Relaxed crystal structures

In2Se5 (C2), relaxed in r2SCAN+rVV10:
{"group": "C2", "cell": {"a": 12.731, "b": 4.048, "c": 9.29, "beta": 124.54}, "sites": [["In", "4c", 0.3883, 0, 0.6089], ["Se", "2a", 0, 0.0823, 0], ["Se", "4c", 0.178, -0.0054, 0.6099], ["Se", "4c", 0.4014, 0.9506, 0.0946]]}

GdIn7Se20 (P1), relaxed in r2SCAN+rVV10:
{"group": "P1", "cell": {"a": 12.627, "b": 8.103, "c": 9.438, "alpha": 89.94, "beta": 124.05, "gamma": 94.05}, "sites": [["Gd", "1a", 0.4326, 0.0967, 0.6654], ["In", "1a", 0.3893, 0.551, 0.5867], ["In", "1a", 0.5995, -0.0825, 0.378], ["In", "1a", 0.6002, 0.4304, 0.381], ["In", "1a", 0.8825, 0.2039, 0.607], ["In", "1a", 0.8891, 0.7071, 0.6168], ["In", "1a", 0.1147, 0.2847, 0.3941], ["In", "1a", 0.1287, 0.799, 0.4075], ["Se", "1a", -0.0069, 0.0482, 0.0093], ["Se", "1a", 0.0003, 0.5469, 0.0164], ["Se", "1a", 0.5157, 0.2785, -0.0075], ["Se", "1a", 0.4745, 0.8205, 0.917], ["Se", "1a", 0.1771, 1.0499, 0.6121], ["Se", "1a", 0.1867, 0.541, 0.61], ["Se", "1a", 0.8206, 0.9452, 0.3982], ["Se", "1a", 0.822, 0.4506, 0.4], ["Se", "1a", 0.6533, 0.1787, 0.5833], ["Se", "1a", 0.6669, 0.6826, 0.6005], ["Se", "1a", 0.3119, 0.2994, 0.3659], ["Se", "1a", 0.3433, 0.8176, 0.4147], ["Se", "1a", 0.4071, 0.4433, 0.0729], ["Se", "1a", 0.4063, 0.955, 0.0752], ["Se", "1a", 0.5957, 0.4484, 0.8559], ["Se", "1a", 0.6491, 0.975, 0.9458], ["Se", "1a", 0.9011, 0.2295, 0.1061], ["Se", "1a", 0.9133, 0.7221, 0.1248], ["Se", "1a", 0.0871, 0.2355, 0.903], ["Se", "1a", 0.095, 0.7369, 0.9119]]}

GdIn7Se20 (P21), relaxed in r2SCAN+rVV10:
{"group": "P2_1", "cell": {"a": 12.958, "b": 16.208, "c": 9.255, "beta": 124.58}, "sites": [["Gd", "2a", 0.3998, 0.0079, 0.6831], ["In", "2a", 0.3788, 0.2538, 0.6008], ["In", "2a", 0.3814, 0.4998, 0.5954], ["In", "2a", 0.3921, 0.7475, 0.6153], ["In", "2a", 0.1131, 0.1237, 0.4044], ["In", "2a", 0.1051, 0.3773, 0.3767], ["In", "2a", 0.1142, 0.6283, 0.3805], ["In", "2a", 0.1258, 0.878, 0.409], ["Se", "2a", 0.158, 0.9988, 0.6198], ["Se", "2a", 0.1744, 0.2544, 0.6076], ["Se", "2a", 0.1763, 0.5013, 0.5947], ["Se", "2a", 0.1848, 0.7464, 0.6144], ["Se", "2a", 0.3182, 0.1216, 0.4037], ["Se", "2a", 0.3133, 0.374, 0.376], ["Se", "2a", 0.3247, 0.6257, 0.3853], ["Se", "2a", 0.3391, 0.8814, 0.4283], ["Se", "2a", 0.6438, 0.9785, 0.9533], ["Se", "2a", 0.5943, 0.2422, 0.8921], ["Se", "2a", 0.584, 0.4877, 0.9019], ["Se", "2a", 0.5977, 0.7235, 0.9156], ["Se", "2a", 0.9061, 0.1115, 0.1055], ["Se", "2a", 0.8929, 0.3656, 0.0871], ["Se", "2a", 0.9034, 0.6185, 0.0876], ["Se", "2a", 0.9196, 0.8612, 0.1104], ["Se", "2a", 0.004, 0.0226, 0.0079], ["Se", "2a", -0.0133, 0.2709, -0.0088], ["Se", "2a", 0.5154, 0.1419, 0.9973], ["Se", "2a", 0.5141, 0.8954, 1.0004]]}

GdIn7Se19S (P21), relaxed in r2SCAN+rVV10:
{"group": "P2_1", "cell": {"a": 12.873, "b": 16.211, "c": 9.223, "beta": 124.45}, "sites": [["Gd", "2a", 0.4055, 0.0073, 0.6836], ["In", "2a", 0.3793, 0.2542, 0.5982], ["In", "2a", 0.3815, 0.4994, 0.5965], ["In", "2a", 0.3926, 0.7468, 0.6139], ["In", "2a", 0.1142, 0.1233, 0.4034], ["In", "2a", 0.1042, 0.3775, 0.3778], ["In", "2a", 0.1132, 0.6275, 0.3825], ["In", "2a", 0.1265, 0.8782, 0.4087], ["Se", "2a", 0.162, 0.9989, 0.6213], ["Se", "2a", 0.1747, 0.2539, 0.6073], ["Se", "2a", 0.176, 0.5008, 0.5984], ["Se", "2a", 0.1849, 0.7466, 0.6147], ["Se", "2a", 0.3204, 0.1218, 0.4025], ["Se", "2a", 0.3125, 0.3749, 0.3736], ["Se", "2a", 0.3242, 0.6246, 0.3843], ["Se", "2a", 0.3407, 0.8805, 0.4266], ["S", "2a", 0.6343, 0.9745, 0.9506], ["Se", "2a", 0.5949, 0.2442, 0.8916], ["Se", "2a", 0.5844, 0.4877, 0.9032], ["Se", "2a", 0.5982, 0.722, 0.9161], ["Se", "2a", 0.9052, 0.1114, 0.1058], ["Se", "2a", 0.8922, 0.3657, 0.0866], ["Se", "2a", 0.9026, 0.618, 0.0881], ["Se", "2a", 0.9184, 0.862, 0.1107], ["Se", "2a", 0.0035, 0.0223, 0.0075], ["Se", "2a", 0.9877, 0.2712, 0.9915], ["Se", "2a", 0.5162, 0.1433, 0.9965], ["Se", "2a", 0.5155, 0.8959, -0.0006]]}

GdIn7Se19S (P21), relaxed in r2SCAN:
{"group": "P2_1", "cell": {"a": 13.393, "b": 16.437, "c": 9.532, "beta": 125.53}, "sites": [["Gd", "2a", 0.404, 0.0061, 0.694], ["In", "2a", 0.3762, 0.254, 0.5994], ["In", "2a", 0.3746, 0.5, 0.5988], ["In", "2a", 0.3868, 0.7456, 0.6194], ["In", "2a", 0.1199, 0.122, 0.4074], ["In", "2a", 0.1073, 0.3767, 0.3805], ["In", "2a", 0.114, 0.6277, 0.3843], ["In", "2a", 0.1309, 0.8784, 0.4134], ["Se", "2a", 0.163, 0.9987, 0.6179], ["Se", "2a", 0.177, 0.2533, 0.6025], ["Se", "2a", 0.1734, 0.5008, 0.5921], ["Se", "2a", 0.183, 0.7466, 0.6099], ["Se", "2a", 0.3234, 0.1202, 0.4188], ["Se", "2a", 0.3109, 0.3758, 0.3843], ["Se", "2a", 0.3202, 0.6252, 0.3946], ["Se", "2a", 0.3423, 0.8798, 0.4448], ["S", "2a", 0.63, 0.9702, 0.9487], ["Se", "2a", 0.5892, 0.2446, 0.887], ["Se", "2a", 0.5734, 0.4876, 0.9023], ["Se", "2a", 0.588, 0.718, 0.9167], ["Se", "2a", 0.9169, 0.1111, 0.1108], ["Se", "2a", 0.9003, 0.365, 0.0915], ["Se", "2a", 0.9089, 0.6192, 0.0917], ["Se", "2a", 0.9291, 0.8644, 0.1159], ["Se", "2a", 0.0066, 0.0261, 0.0078], ["Se", "2a", 0.9875, 0.2754, 0.9904], ["Se", "2a", 0.521, 0.1443, 0.9945], ["Se", "2a", 0.5175, 0.8952, 1.0013]]}

GdIn7TeSe19 (P21), relaxed in r2SCAN+rVV10:
{"group": "P2_1", "cell": {"a": 13.243, "b": 16.209, "c": 9.234, "beta": 124.79}, "sites": [["Gd", "2a", 0.3825, 0.0075, 0.7076], ["In", "2a", 0.3785, 0.252, 0.6083], ["In", "2a", 0.383, 0.5022, 0.6003], ["In", "2a", 0.3847, 0.7506, 0.6123], ["In", "2a", 0.1127, 0.1251, 0.4089], ["In", "2a", 0.1119, 0.3774, 0.3821], ["In", "2a", 0.1159, 0.6287, 0.3783], ["In", "2a", 0.1206, 0.8781, 0.406], ["Se", "2a", 0.1381, 0.998, 0.6115], ["Se", "2a", 0.1778, 0.2552, 0.6152], ["Se", "2a", 0.1817, 0.5029, 0.597], ["Se", "2a", 0.1819, 0.7463, 0.613], ["Se", "2a", 0.3184, 0.1164, 0.4224], ["Se", "2a", 0.318, 0.3732, 0.3864], ["Se", "2a", 0.323, 0.6273, 0.3853], ["Se", "2a", 0.3324, 0.8878, 0.4376], ["Te", "2a", 0.652, 0.9825, 0.944], ["Se", "2a", 0.5953, 0.242, 0.8945], ["Se", "2a", 0.5828, 0.4835, 0.9102], ["Se", "2a", 0.5904, 0.7244, 0.907], ["Se", "2a", 0.9095, 0.1144, 0.1079], ["Se", "2a", 0.9007, 0.3668, 0.0945], ["Se", "2a", 0.9061, 0.6188, 0.0868], ["Se", "2a", 0.9184, 0.8597, 0.1063], ["Se", "2a", 0.0031, 0.0234, 0.0095], ["Se", "2a", 0.9884, 0.2703, 0.9947], ["Se", "2a", 0.5235, 0.1398, 1.0024], ["Se", "2a", 0.5197, 0.8869, 0.0033]]}

GdIn7Se20 (P1), relaxed in r2SCAN+rVV10:
{"group": "P1", "cell": {"a": 8.669, "b": 16.274, "c": 9.198, "alpha": 87.86, "beta": 114.05, "gamma": 49.01}, "sites": [["Gd", "1a", 0.7904, 0.718, 0.7188], ["In", "1a", 0.759, 0.9771, 0.603], ["In", "1a", 0.7625, 0.2232, 0.6109], ["In", "1a", 0.7694, 0.4714, 0.6124], ["In", "1a", 0.2262, 0.038, 0.402], ["In", "1a", 0.2147, 0.2942, 0.393], ["In", "1a", 0.2298, 0.5407, 0.3854], ["In", "1a", 0.2387, 0.7877, 0.4002], ["Se", "1a", 0.2764, 0.8893, 0.604], ["Se", "1a", 0.3564, 0.1149, 0.6177], ["Se", "1a", 0.3478, 0.3697, 0.6069], ["Se", "1a", 0.3551, 0.6121, 0.6104], ["Se", "1a", 0.6464, 0.883, 0.4237], ["Se", "1a", 0.6131, 0.1557, 0.3828], ["Se", "1a", 0.6471, 0.3924, 0.3952], ["Se", "1a", 0.667, 0.6473, 0.4362], ["Se", "1a", 0.279, 0.4954, 0.9374], ["Se", "1a", 0.2011, 0.8043, 0.8879], ["Se", "1a", 0.1901, 0.0514, 0.9021], ["Se", "1a", 0.1941, 0.2931, 0.9047], ["Se", "1a", 0.8146, 0.1749, 0.0971], ["Se", "1a", 0.8034, 0.4308, 0.0894], ["Se", "1a", 0.8273, 0.6697, 0.0756], ["Se", "1a", 0.836, 0.9065, 0.0935], ["Se", "1a", 0.0652, 0.7512, 1.0081], ["Se", "1a", 1.0081, 0.0201, 0.0021], ["Se", "1a", 0.9948, 0.2711, 0.0005], ["Se", "1a", 0.0345, 0.4959, 0.9979]]}

GdIn7TeSe19 (P1), relaxed in r2SCAN+rVV10:
{"group": "P1", "cell": {"a": 8.739, "b": 16.325, "c": 9.186, "alpha": 88.45, "beta": 114.03, "gamma": 48.56}, "sites": [["Gd", "1a", 0.7843, 0.7221, 0.7148], ["In", "1a", 0.7613, 0.9742, 0.6032], ["In", "1a", 0.7567, 0.2242, 0.6052], ["In", "1a", 0.7656, 0.4713, 0.6077], ["In", "1a", 0.2271, 0.0379, 0.4024], ["In", "1a", 0.2213, 0.2903, 0.3983], ["In", "1a", 0.2252, 0.5433, 0.3867], ["In", "1a", 0.2421, 0.7867, 0.4024], ["Se", "1a", 0.2748, 0.8917, 0.6035], ["Se", "1a", 0.3614, 0.1125, 0.6212], ["Se", "1a", 0.3471, 0.3704, 0.606], ["Se", "1a", 0.3591, 0.6122, 0.6131], ["Se", "1a", 0.6441, 0.8828, 0.42], ["Se", "1a", 0.6147, 0.1518, 0.3827], ["Se", "1a", 0.6399, 0.3932, 0.3905], ["Se", "1a", 0.6676, 0.6458, 0.4357], ["Se", "1a", 0.2732, 0.5038, 0.9229], ["Se", "1a", 0.1989, 0.8049, 0.8875], ["Se", "1a", 0.1821, 0.0549, 0.8963], ["Se", "1a", 0.1913, 0.2888, 0.8969], ["Se", "1a", 0.8168, 0.1778, 0.0987], ["Se", "1a", 0.8095, 0.4251, 0.0979], ["Se", "1a", 0.8195, 0.6815, 0.082], ["Se", "1a", 0.8393, 0.9108, 0.0965], ["Se", "1a", 0.0604, 0.754, 0.007], ["Se", "1a", 0.0061, 0.0221, 0.0002], ["Se", "1a", 0.9954, 0.267, 0.0003], ["Te", "1a", 0.0411, 0.4882, 0.0059]]}

In2TeSe4 (C2/m), relaxed in r2SCAN+rVV10:
{"group": "C2/m", "cell": {"a": 12.709, "b": 4.053, "c": 9.403, "beta": 124.01}, "sites": [["In", "4i", 0.3872, 0, 0.6049], ["Te", "2a", 0, 0, 0], ["Se", "4i", 0.1775, 0, 0.6087], ["Se", "4i", 0.4008, 0, 0.1072]]}

GdIn6GaSe20 (P1), relaxed in r2SCAN+rVV10:
{"group": "P1", "cell": {"a": 8.613, "b": 16.161, "c": 9.14, "alpha": 87.9, "beta": 113.97, "gamma": 49.17}, "sites": [["Gd", "1a", 0.7923, 0.7175, 0.7184], ["In", "1a", 0.7553, 0.977, 0.6003], ["In", "1a", 0.766, 0.2208, 0.6122], ["In", "1a", 0.7674, 0.4722, 0.6096], ["Ga", "1a", 0.2521, 0.0266, 0.4155], ["In", "1a", 0.2145, 0.2913, 0.3939], ["In", "1a", 0.2296, 0.539, 0.3883], ["In", "1a", 0.2381, 0.7908, 0.3975], ["Se", "1a", 0.2752, 0.8965, 0.5977], ["Se", "1a", 0.3473, 0.1102, 0.6098], ["Se", "1a", 0.3522, 0.3655, 0.6119], ["Se", "1a", 0.3529, 0.6145, 0.6097], ["Se", "1a", 0.6273, 0.8886, 0.4154], ["Se", "1a", 0.612, 0.155, 0.3807], ["Se", "1a", 0.6447, 0.3921, 0.3932], ["Se", "1a", 0.6672, 0.6478, 0.4325], ["Se", "1a", 0.2826, 0.4968, 0.9352], ["Se", "1a", 0.1964, 0.8077, 0.8857], ["Se", "1a", 0.1946, 0.0495, 0.904], ["Se", "1a", 0.1963, 0.2936, 0.8986], ["Se", "1a", 0.8612, 0.1638, 0.1325], ["Se", "1a", 0.8063, 0.431, 0.0876], ["Se", "1a", 0.8288, 0.6682, 0.0766], ["Se", "1a", 0.8321, 0.9078, 0.0939], ["Se", "1a", 0.0634, 0.7517, 0.0082], ["Se", "1a", 0.0154, 0.0199, 0.0127], ["Se", "1a", 1.0026, 0.2683, 0.0014], ["Se", "1a", 0.0403, 0.4936, 0.9967]]}

GdIn6GaSe20 (P21), relaxed in r2SCAN+rVV10:
{"group": "P2_1", "cell": {"a": 12.859, "b": 16.082, "c": 9.233, "beta": 124.33}, "sites": [["Gd", "2a", 0.4056, 0.0094, 0.6749], ["In", "2a", 0.3794, 0.2533, 0.6007], ["In", "2a", 0.3788, 0.4981, 0.5927], ["In", "2a", 0.3939, 0.7468, 0.6148], ["Ga", "2a", 0.128, 0.1229, 0.4143], ["In", "2a", 0.1023, 0.3731, 0.3732], ["In", "2a", 0.1117, 0.6281, 0.3803], ["In", "2a", 0.1283, 0.8808, 0.41], ["Se", "2a", 0.1634, 0.0069, 0.6144], ["Se", "2a", 0.1695, 0.2462, 0.5975], ["Se", "2a", 0.1722, 0.4984, 0.5914], ["Se", "2a", 0.1859, 0.7475, 0.615], ["Se", "2a", 0.3105, 0.123, 0.393], ["Se", "2a", 0.3121, 0.3724, 0.3723], ["Se", "2a", 0.324, 0.6246, 0.3829], ["Se", "2a", 0.3411, 0.8804, 0.4239], ["Se", "2a", 0.648, 0.9848, 0.9561], ["Se", "2a", 0.5934, 0.2424, 0.8929], ["Se", "2a", 0.5824, 0.4883, 0.8982], ["Se", "2a", 0.6004, 0.7245, 0.9145], ["Se", "2a", 0.9297, 0.1153, 0.1405], ["Se", "2a", 0.891, 0.3662, 0.0825], ["Se", "2a", 0.901, 0.618, 0.0864], ["Se", "2a", 0.9198, 0.8619, 0.116], ["Se", "2a", 0.0093, 0.0239, 0.0186], ["Se", "2a", 0.9888, 0.2703, 0.9903], ["Se", "2a", 0.5132, 0.141, 0.9983], ["Se", "2a", 0.517, 0.8989, 0.9989]]}

GdIn6GaSe20 (P21), relaxed in r2SCAN:
{"group": "P2_1", "cell": {"a": 13.397, "b": 16.295, "c": 9.541, "beta": 125.43}, "sites": [["Gd", "2a", 0.404, 0.0081, 0.685], ["In", "2a", 0.3759, 0.253, 0.6005], ["In", "2a", 0.371, 0.4987, 0.5937], ["In", "2a", 0.3873, 0.7455, 0.6191], ["Ga", "2a", 0.1337, 0.1218, 0.4163], ["In", "2a", 0.1052, 0.3724, 0.3758], ["In", "2a", 0.1115, 0.6284, 0.3811], ["In", "2a", 0.1327, 0.8812, 0.4137], ["Se", "2a", 0.1648, 0.0073, 0.6101], ["Se", "2a", 0.1724, 0.2452, 0.5924], ["Se", "2a", 0.1694, 0.4985, 0.5851], ["Se", "2a", 0.1836, 0.7479, 0.6092], ["Se", "2a", 0.3142, 0.1211, 0.4077], ["Se", "2a", 0.3096, 0.3734, 0.3815], ["Se", "2a", 0.3182, 0.6252, 0.3915], ["Se", "2a", 0.3426, 0.8799, 0.4412], ["Se", "2a", 0.6441, 0.98, 0.9536], ["Se", "2a", 0.5869, 0.2424, 0.8874], ["Se", "2a", 0.5703, 0.4882, 0.8958], ["Se", "2a", 0.5895, 0.7202, 0.9139], ["Se", "2a", 0.9417, 0.1147, 0.1434], ["Se", "2a", 0.8991, 0.3645, 0.0872], ["Se", "2a", 0.9057, 0.6194, 0.0897], ["Se", "2a", 0.9301, 0.8652, 0.1199], ["Se", "2a", 0.0139, 0.0275, 0.0188], ["Se", "2a", 0.9891, 0.2743, 0.9889], ["Se", "2a", 0.5176, 0.142, 0.9964], ["Se", "2a", 0.5196, 0.8987, 0.0011]]}

GdIn6GaSe20 (P2), relaxed in r2SCAN+rVV10:
{"group": "P2", "cell": {"a": 13.034, "b": 16.147, "c": 9.085, "beta": 123.74}, "sites": [["Gd", "2e", 0.391, 0.006, 0.6906], ["In", "2e", 0.3816, 0.2501, 0.6041], ["In", "2e", 0.3832, 0.5005, 0.604], ["In", "2e", 0.3853, 0.75, 0.6061], ["Ga", "2e", 0.1269, 0.1241, 0.4036], ["In", "2e", 0.1157, 0.3734, 0.3951], ["In", "2e", 0.1163, 0.6267, 0.3955], ["In", "2e", 0.1203, 0.881, 0.3924], ["Se", "2e", 0.1477, 0.0079, 0.59], ["Se", "2e", 0.1768, 0.2426, 0.6065], ["Se", "2e", 0.1834, 0.4983, 0.6171], ["Se", "2e", 0.1831, 0.7519, 0.6148], ["Se", "2e", 0.315, 0.1186, 0.4011], ["Se", "2e", 0.3186, 0.3732, 0.384], ["Se", "2e", 0.3179, 0.6242, 0.3822], ["Se", "2e", 0.3341, 0.8846, 0.4198], ["Se", "2e", 0.6325, 0.9786, 0.9733], ["Se", "2e", 0.5954, 0.2337, 0.8963], ["Se", "2e", 0.5925, 0.4856, 0.8958], ["Se", "2e", 0.5951, 0.7324, 0.8997], ["Se", "2e", 0.9292, 0.1231, 0.1304], ["Se", "2e", 0.9075, 0.3662, 0.1049], ["Se", "2e", 0.908, 0.6129, 0.1054], ["Se", "2e", 0.9108, 0.8637, 0.1053], ["Se", "1a", 0, 0.0295, 0], ["Se", "1a", 0, 0.2721, 0], ["Se", "1a", 0, 0.52, 0], ["Se", "1a", 0, 0.7697, 0], ["Se", "1c", 0.5, 0.1443, 0], ["Se", "1c", 0.5, 0.3945, 0], ["Se", "1c", 0.5, 0.6399, 0], ["Se", "1c", 0.5, 0.8809, 0]]}

GdIn6GaSe20 (P1), relaxed in r2SCAN+rVV10:
{"group": "P1", "cell": {"a": 12.583, "b": 8.051, "c": 9.412, "alpha": 89.83, "beta": 123.83, "gamma": 94.47}, "sites": [["Gd", "1a", 0.4344, 0.0955, 0.6641], ["In", "1a", 0.3895, 0.5492, 0.5862], ["In", "1a", 0.5994, 0.9178, 0.3773], ["In", "1a", 0.6009, 0.4311, 0.3788], ["In", "1a", 0.8841, 0.2064, 0.6099], ["In", "1a", 0.8886, 0.7093, 0.6169], ["Ga", "1a", 0.1312, 0.2778, 0.4096], ["In", "1a", 0.1281, 0.7948, 0.4077], ["Se", "1a", 0.9957, 0.0521, 0.0225], ["Se", "1a", 0.0004, 0.5445, 0.0203], ["Se", "1a", 0.5172, 0.2761, 0.9925], ["Se", "1a", 0.4809, 0.8182, 0.9203], ["Se", "1a", 0.178, 0.0548, 0.6083], ["Se", "1a", 0.1828, 0.5244, 0.6012], ["Se", "1a", 0.8212, 0.948, 0.398], ["Se", "1a", 0.8234, 0.4519, 0.4004], ["Se", "1a", 0.6516, 0.1795, 0.5822], ["Se", "1a", 0.6654, 0.6825, 0.6], ["Se", "1a", 0.3047, 0.2948, 0.3634], ["Se", "1a", 0.3421, 0.8151, 0.412], ["Se", "1a", 0.407, 0.4411, 0.0713], ["Se", "1a", 0.4073, 0.9516, 0.0734], ["Se", "1a", 0.5968, 0.4485, 0.8545], ["Se", "1a", 0.6528, 0.9772, 0.9425], ["Se", "1a", 0.9252, 0.2366, 0.1471], ["Se", "1a", 0.9115, 0.7198, 0.1272], ["Se", "1a", 0.0872, 0.237, 0.9077], ["Se", "1a", 0.0924, 0.7398, 0.9123]]}
